Relaxed crystal structures

KNbTe2 (R-3m), relaxed in r2SCAN:
{"group": "R-3m", "cell": {"a": 4.153, "c": 24.73}, "sites": [["K", "3a", 0, 0, 0], ["Nb", "3b", 0, 0, 0.5], ["Te", "6c", 0, 0, 0.2326]]}

Nb2FeC (R-3m), relaxed in r2SCAN:
{"group": "R-3m", "cell": {"a": 3.105, "c": 20.179}, "sites": [["Fe", "3a", 0, 0, 0], ["C", "3b", 0, 0, 0.5], ["Nb", "6c", 0, 0, 0.2288]]}

Nb2FeC (R-3m), relaxed in PBEsol:
{"group": "R-3m", "cell": {"a": 3.054, "c": 19.645}, "sites": [["Fe", "3a", 0, 0, 0], ["C", "3b", 0, 0, 0.5], ["Nb", "6c", 0, 0, 0.2308]]}

NbCrC2 (R-3m), relaxed in r2SCAN:
{"group": "R-3m", "cell": {"a": 3.108, "c": 14.621}, "sites": [["Cr", "3a", 0, 0, 0], ["Nb", "3b", 0, 0, 0.5], ["C", "6c", 0, 0, 0.2537]]}

NbFeC2 (R-3m), relaxed in r2SCAN:
{"group": "R-3m", "cell": {"a": 3.103, "c": 13.785}, "sites": [["Fe", "3a", 0, 0, 0], ["Nb", "3b", 0, 0, 0.5], ["C", "6c", 0, 0, 0.2595]]}

NbMnC2 (R-3m), relaxed in r2SCAN:
{"group": "R-3m", "cell": {"a": 3.102, "c": 14.364}, "sites": [["Mn", "3a", 0, 0, 0], ["Nb", "3b", 0, 0, 0.5], ["C", "6c", 0, 0, 0.2563]]}

NbCrC2 (R-3m), relaxed in PBEsol:
{"group": "R-3m", "cell": {"a": 3.061, "c": 14.363}, "sites": [["Cr", "3a", 0, 0, 0], ["Nb", "3b", 0, 0, 0.5], ["C", "6c", 0, 0, 0.2565]]}

NaNbTe2 (R-3m), relaxed in r2SCAN:
{"group": "R-3m", "cell": {"a": 4.034, "c": 23.184}, "sites": [["Na", "3a", 0, 0, 0], ["Nb", "3b", 0, 0, 0.5], ["Te", "6c", 0, 0, 0.2397]]}

Mn2NbSi (Fm-3m), relaxed in r2SCAN:
{"group": "Fm-3m", "cell": {"a": 5.834}, "sites": [["Mn", "8c", 0.25, 0.25, 0.25], ["Nb", "4a", 0, 0, 0], ["Si", "4b", 0.5, 0.5, 0.5]]}
